Relaxed surfaces of VSe4Cs4 (I41/acd)

Miller indices refer to the conventional cell with roughly a = 12.0 Å, c = 19.6 Å. A slab's termination, or an adsorbate's site, needn't be the most stable one. Unless it was free, the lattice is the bulk crystal's, which may come from another functional.

A (112) slab (32 Cs, 32 Se and 8 V atoms, net moment 8 μB), relaxed in r2SCAN with the first 26 atoms held:
72
Lattice="13.0221 0 0 0 16.4613 0 0 0 28.403" pbc="T T F"
Se 3.309 3.938 11.777
Se 9.82 12.523 11.777
Se 12.794 2.6 12.018
Se 6.283 13.861 12.018
Cs 4.621 7.284 12.112
Cs 11.132 9.177 12.112
Se 2.623 0.177 12.618
Se 9.134 16.284 12.618
Cs 0.75 6.173 12.867
Cs 7.261 10.288 12.867
Se 8.289 6.715 13.654
Se 1.778 9.746 13.654
Cs 9.727 3.169 13.835
Cs 3.216 13.292 13.835
Cs 12.384 0.138 14.568
Cs 5.873 4.253 14.568
Cs 12.384 12.208 14.568
Cs 5.873 16.323 14.568
Cs 2.02 3.169 15.301
Cs 8.531 13.292 15.301
Se 3.457 6.715 15.482
Se 9.969 9.746 15.482
Cs 10.996 6.173 16.27
Cs 4.485 10.288 16.27
Se 9.123 0.177 16.519
Se 2.612 16.284 16.519
Cs 10.704 7.865 8.317
Cs 4.193 8.597 8.317
Cs 4.765 4.1 8.72
Cs 11.276 12.361 8.72
Se 2.265 1.47 9.027
Se 8.776 14.991 9.027
Cs 0.579 4.758 9.242
Cs 7.09 11.703 9.242
Cs 9.855 2.176 9.901
Se 7.571 8.02 9.864
Se 1.06 8.442 9.864
Cs 3.344 14.286 9.901
Cs 5.831 0.827 10.752
Se 10.688 5.675 10.785
Se 4.177 10.786 10.785
Cs 12.342 15.634 10.752
Se 7.188 4.076 11.077
Se 0.677 12.386 11.077
V 1.981 2.021 11.338
V 8.388 6.152 11.311
V 1.877 10.309 11.311
V 8.492 14.441 11.338
Se 12.067 2.557 17.094
Se 5.556 13.904 17.094
Se 8.559 3.816 17.462
Cs 7.126 7.111 17.512
Cs 0.615 9.35 17.512
Se 2.048 12.645 17.462
V 3.219 6.199 17.704
V 9.73 10.262 17.704
V 9.928 1.931 17.808
V 3.417 14.53 17.808
Se 4.528 4.367 18.098
Se 11.039 12.095 18.098
Se 1.054 5.668 18.152
Se 7.566 10.793 18.152
Cs 6.208 1.224 18.768
Cs 12.719 15.238 18.768
Se 3.857 8.01 18.942
Se 10.368 8.452 18.942
Cs 1.956 2.182 19.274
Cs 8.467 14.28 19.274
Se 9.916 1.219 20.024
Se 3.405 15.243 20.024
Cs 10.948 4.807 20.082
Cs 4.437 11.654 20.082

A (112) slab (32 Cs, 32 Se and 8 V atoms, net moment 8 μB), relaxed in r2SCAN with the first 20 atoms held:
72
Lattice="13.0221 0 0 0 16.4613 0 0 0 29.1363" pbc="T T F"
Se 1.315 8.053 12.618
Se 7.826 8.408 12.618
Cs 12.463 2.058 12.867
Cs 5.952 14.404 12.867
Se 6.98 1.515 13.654
Se 0.469 14.946 13.654
Cs 8.418 5.062 13.835
Cs 1.907 11.4 13.835
Cs 4.564 3.977 14.568
Cs 11.075 8.093 14.568
Cs 4.564 8.369 14.568
Cs 11.075 12.484 14.568
Cs 0.711 5.062 15.301
Cs 7.222 11.4 15.301
Se 2.149 1.515 15.482
Se 8.66 14.946 15.482
Cs 9.688 2.058 16.27
Cs 3.176 14.404 16.27
Se 7.814 8.053 16.519
Se 1.303 8.408 16.519
Cs 10.235 15.59 8.757
Cs 3.741 2.285 8.916
Cs 12.362 3.534 9.131
Se 0.541 7.014 9.109
Se 7.161 9.499 9.107
Cs 5.82 12.989 9.138
Cs 8.599 6.082 9.902
Cs 1.827 10.496 9.906
Se 0.336 0.124 10.077
Se 6.464 0.115 10.064
Cs 10.764 9.536 10.432
Cs 4.349 7.186 10.51
Se 9.458 2.307 10.724
Se 12.166 12.895 10.745
Se 2.862 13.861 10.917
Se 5.985 3.944 11.005
V 7.222 1.97 11.331
V 0.578 6.261 11.323
V 7.069 10.204 11.337
V 0.685 14.558 11.304
Se 1.982 4.356 11.605
Se 8.4 12.129 11.729
Se 4.89 10.77 12.009
Se 11.474 5.6 12.089
Cs 3.281 0.789 12.313
Cs 9.811 15.494 12.373
Cs 5.829 0.967 16.763
Cs 12.358 15.673 16.823
Se 4.166 10.861 17.047
Se 10.75 5.691 17.127
Se 7.24 4.332 17.407
Se 0.635 12.105 17.532
V 1.933 1.904 17.833
V 8.571 6.258 17.799
V 2.039 10.2 17.813
V 8.418 14.491 17.805
Se 9.655 12.517 18.131
Se 12.778 2.6 18.219
Se 3.474 3.567 18.392
Se 6.182 14.154 18.412
Cs 11.29 9.275 18.627
Cs 4.875 6.926 18.705
Se 2.282 16.337 19.059
Se 9.176 16.347 19.072
Cs 0.791 5.966 19.23
Cs 7.041 10.38 19.234
Cs 9.82 3.472 19.998
Se 8.479 6.962 20.03
Se 2.076 9.447 20.028
Cs 3.278 12.928 20.005
Cs 11.899 14.177 20.221
Cs 5.404 0.872 20.379

A (001) slab (32 Cs, 32 Se and 8 V atoms, net moment 8 μB), relaxed in r2SCAN:
72
Lattice="11.6399 0 0 0 11.6399 0 0 0 36.5622" pbc="T T F"
Cs 9.22 4.392 8.178
Cs 3.4 7.248 8.178
Se 10.855 1.282 9.337
Se 5.035 10.358 9.337
Se 0.888 4.928 9.504
Se 6.708 6.712 9.504
Cs 7.561 0.997 10.572
Cs 1.741 10.643 10.572
V 11.616 3.047 10.676
V 5.796 8.593 10.676
Cs 4.11 4.202 10.914
Cs 9.93 7.437 10.914
Se 9.768 3.91 11.831
Se 3.948 7.73 11.831
Se 1.498 2.131 12.22
Se 7.318 9.509 12.22
Cs 4.454 0.024 13.234
Cs 7.073 5.746 13.22
Cs 1.253 5.894 13.22
Cs 10.274 11.616 13.234
Se 7.46 1.951 14.384
Se 1.64 9.689 14.384
Se 4.029 3.852 14.547
Se 9.849 7.788 14.547
Cs 10.084 4.405 15.652
Cs 4.264 7.235 15.652
Cs 1.545 1.327 15.84
V 5.804 2.9 15.759
V 11.624 8.74 15.759
Cs 7.365 10.313 15.84
Se 6.796 4.617 17.004
Se 0.976 7.023 17.004
Se 4.899 1.2 17.098
Se 10.719 10.44 17.098
Cs 8.74 1.565 18.307
Cs 2.92 4.255 18.255
Cs 8.74 7.384 18.255
Cs 2.92 10.075 18.307
Se 10.719 4.62 19.464
Se 4.899 7.02 19.464
Se 0.976 1.203 19.558
Se 6.796 10.437 19.558
Cs 7.365 4.493 20.722
Cs 1.545 7.147 20.722
V 11.624 2.92 20.804
V 5.804 8.72 20.804
Cs 4.264 1.415 20.91
Cs 10.084 10.225 20.91
Se 9.849 1.968 22.015
Se 4.029 9.672 22.015
Se 1.64 3.869 22.178
Se 7.46 7.771 22.178
Cs 1.253 0.074 23.343
Cs 4.454 5.844 23.328
Cs 10.274 5.796 23.328
Cs 7.073 11.566 23.343
Se 7.318 3.689 24.342
Se 1.498 7.951 24.342
Se 3.948 1.91 24.732
Se 9.768 9.73 24.732
Cs 9.93 1.617 25.648
Cs 4.11 10.022 25.648
V 5.796 2.773 25.887
V 11.616 8.867 25.887
Cs 1.741 4.823 25.99
Cs 7.561 6.817 25.99
Se 6.708 0.892 27.058
Se 0.888 10.748 27.058
Se 5.035 4.538 27.225
Se 10.855 7.102 27.225
Cs 3.4 1.428 28.385
Cs 9.22 10.211 28.385
